Relaxed structures: P6/mmm TaB2(10-11) on I4/mmm In(101)

5 cells of TaB2(10-11) on 7 of In(101), with [10-1-2] along [15-1]; the film is strained by +3.0% and −1.1% in the plane and +0.1% along its normal. The learned potential PET-MAD placed the film on the substrate, for up to three pairs of terminations. DFT then relaxed up to 6 Å on each side of the interface, with the rest of the substrate held and the rest of the film rigid, and the same atoms of each slab alone.

The interface (60 B, 35 In and 30 Ta atoms), relaxed in r2SCAN+rVV10:
125
Lattice="-8.2675 2.8819 0 -6.614 -5.7638 0 0 0 38.4" pbc="T T F"
In -8.268 -4.714 7.172
In -13.228 -1.832 7.172
In -9.921 -1.832 7.172
In -6.614 -1.832 7.172
In -3.307 -1.832 7.172
In -8.268 1.05 7.172
In -4.96 1.05 7.172
In -6.614 -5.7 9.88
In -11.574 -2.818 9.88
In -8.267 -2.818 9.88
In -4.96 -2.818 9.88
In -9.921 0.064 9.88
In -6.614 0.064 9.88
In -3.307 0.064 9.88
In -9.921 -3.795 12.51
In -6.614 -3.795 12.51
In -11.575 -0.913 12.51
In -8.268 -0.913 12.51
In -4.96 -0.913 12.51
In -1.653 -0.913 12.51
In -6.614 1.969 12.51
In -8.25 -4.839 15.119
In -3.244 -1.959 15.123
In -8.161 0.982 15.129
In -6.66 -2.039 15.162
In -13.131 -1.938 15.15
In -4.881 0.802 15.165
In -9.877 -1.964 15.259
In -11.522 -3.895 17.937
In -5.921 -1.17 17.898
In -8.391 -4.984 18.088
In -5.247 -4.473 18.075
In -2.95 -2.296 18.057
In -9.003 -1.847 18.092
In -8.002 1.147 18.073
B -6.303 -4.263 20.287
B -9.946 -1.381 20.31
B -5.307 -1.38 20.28
B -8.94 1.498 20.317
B -4.318 1.499 20.294
Ta -8.634 -3.455 20.683
Ta -4 -3.453 20.686
Ta -7.633 -0.58 20.674
Ta -3.007 -0.569 20.666
Ta -6.636 2.305 20.679
B -10.992 -2.627 20.831
B -6.359 -2.632 20.816
B -5.361 0.25 20.831
B -9.995 0.254 20.842
B -0.73 0.25 20.847
B -7.436 -2.258 22.327
B -12.065 -2.25 22.332
B -2.807 -2.247 22.325
B -6.446 0.628 22.33
B -1.817 0.626 22.324
Ta -6.159 -4.311 22.692
Ta -9.795 -1.428 22.692
Ta -5.172 -1.428 22.688
Ta -8.799 1.45 22.697
Ta -4.177 1.454 22.689
B -8.491 -3.5 23.013
B -12.127 -0.616 23.014
B -7.495 -0.621 23.008
B -2.871 -0.615 23.005
B -6.502 2.263 23.012
B -9.608 -3.114 24.399
B -4.977 -3.112 24.397
B -8.614 -0.232 24.4
B -3.988 -0.232 24.397
B -7.621 2.653 24.399
Ta -11.942 -2.298 24.758
Ta -7.32 -2.295 24.755
Ta -2.682 -2.296 24.754
Ta -6.329 0.587 24.758
Ta -1.694 0.586 24.756
B -6.011 -4.361 25.096
B -9.649 -1.479 25.096
B -5.019 -1.479 25.096
B -8.657 1.403 25.096
B -4.027 1.403 25.096
B -7.095 -3.983 26.483
B -10.733 -1.101 26.483
B -6.103 -1.101 26.483
B -1.473 -1.101 26.483
B -5.111 1.781 26.483
Ta -9.424 -3.17 26.827
Ta -4.794 -3.17 26.827
Ta -8.432 -0.288 26.827
Ta -3.802 -0.288 26.827
Ta -7.44 2.593 26.827
B -11.762 -2.356 27.172
B -7.132 -2.356 27.172
B -10.77 0.526 27.172
B -6.14 0.526 27.172
B -1.51 0.526 27.172
B -12.865 -1.971 28.556
B -8.235 -1.971 28.556
B -3.605 -1.971 28.556
B -7.243 0.911 28.556
B -2.613 0.911 28.556
Ta -6.929 -4.04 28.888
Ta -10.567 -1.158 28.888
Ta -5.937 -1.158 28.888
Ta -9.575 1.724 28.888
Ta -4.945 1.724 28.888
B -9.298 -3.215 29.239
B -4.668 -3.215 29.239
B -8.306 -0.333 29.239
B -3.676 -0.333 29.239
B -7.314 2.549 29.239
B -10.372 -2.841 30.907
B -5.742 -2.841 30.907
Ta -12.71 -2.025 30.875
Ta -8.08 -2.025 30.875
Ta -3.45 -2.025 30.875
B -9.38 0.04 30.907
B -4.75 0.04 30.907
B -0.12 0.04 30.907
Ta -7.088 0.857 30.875
Ta -2.458 0.857 30.875
B -6.861 -4.066 31.274
B -10.499 -1.184 31.274
B -5.869 -1.184 31.274
B -9.507 1.698 31.274
B -4.877 1.698 31.274

The strained slab of P6/mmm TaB2(10-11) alone (60 B and 30 Ta atoms), relaxed in r2SCAN+rVV10:
90
Lattice="-8.2675 2.8819 0 -6.614 -5.7638 0 0 0 24" pbc="T T F"
B -6.225 -4.288 6.506
B -9.863 -1.406 6.506
B -5.233 -1.406 6.506
B -8.871 1.475 6.506
B -4.241 1.475 6.506
B -10.975 -2.635 6.829
B -6.345 -2.635 6.829
B -9.983 0.247 6.829
B -5.353 0.247 6.829
B -0.723 0.247 6.829
Ta -8.622 -3.455 6.92
Ta -3.992 -3.455 6.92
Ta -7.63 -0.573 6.92
Ta -3 -0.573 6.92
Ta -6.638 2.309 6.92
B -12.044 -2.26 8.55
B -7.414 -2.26 8.55
B -2.784 -2.26 8.55
B -6.422 0.622 8.55
B -1.792 0.622 8.55
Ta -10.772 -4.313 8.909
Ta -6.142 -4.313 8.909
Ta -9.78 -1.431 8.909
Ta -5.15 -1.431 8.909
Ta -8.787 1.451 8.909
B -8.482 -3.5 9.226
B -12.119 -0.619 9.226
B -7.489 -0.619 9.226
B -2.86 -0.619 9.226
B -6.497 2.263 9.226
B -9.6 -3.114 10.608
B -4.97 -3.114 10.608
B -8.608 -0.232 10.608
B -3.978 -0.232 10.608
B -7.616 2.65 10.608
Ta -11.948 -2.297 10.967
Ta -7.318 -2.297 10.967
Ta -2.689 -2.297 10.967
Ta -6.326 0.584 10.967
Ta -1.696 0.585 10.967
B -6.004 -4.363 11.307
B -9.642 -1.481 11.307
B -5.012 -1.481 11.307
B -8.65 1.401 11.307
B -4.02 1.401 11.307
B -7.088 -3.985 12.694
B -10.726 -1.103 12.694
B -6.096 -1.103 12.694
B -1.466 -1.103 12.694
B -5.104 1.779 12.694
Ta -9.417 -3.172 13.038
Ta -4.787 -3.172 13.038
Ta -8.425 -0.29 13.038
Ta -3.795 -0.29 13.038
Ta -7.433 2.592 13.038
B -11.755 -2.358 13.384
B -7.125 -2.358 13.384
B -10.763 0.524 13.384
B -6.133 0.524 13.384
B -1.503 0.524 13.384
B -9.22 -4.854 14.768
B -12.858 -1.973 14.768
B -8.228 -1.973 14.768
B -3.598 -1.973 14.768
B -7.236 0.909 14.768
Ta -11.552 -4.042 15.099
Ta -6.922 -4.042 15.099
Ta -10.56 -1.16 15.099
Ta -5.93 -1.16 15.099
Ta -9.568 1.722 15.099
B -9.291 -3.217 15.45
B -4.662 -3.216 15.45
B -8.299 -0.335 15.45
B -3.669 -0.335 15.45
B -7.307 2.547 15.45
Ta -9.065 -4.909 17.086
B -10.365 -2.843 17.118
B -5.735 -2.843 17.118
Ta -12.703 -2.027 17.086
Ta -8.073 -2.027 17.086
Ta -3.443 -2.027 17.086
B -9.373 0.039 17.118
B -4.743 0.039 17.118
B -0.113 0.039 17.118
Ta -7.081 0.855 17.086
B -6.854 -4.068 17.485
B -10.492 -1.186 17.485
B -5.862 -1.186 17.485
B -9.5 1.696 17.485
B -4.87 1.696 17.485
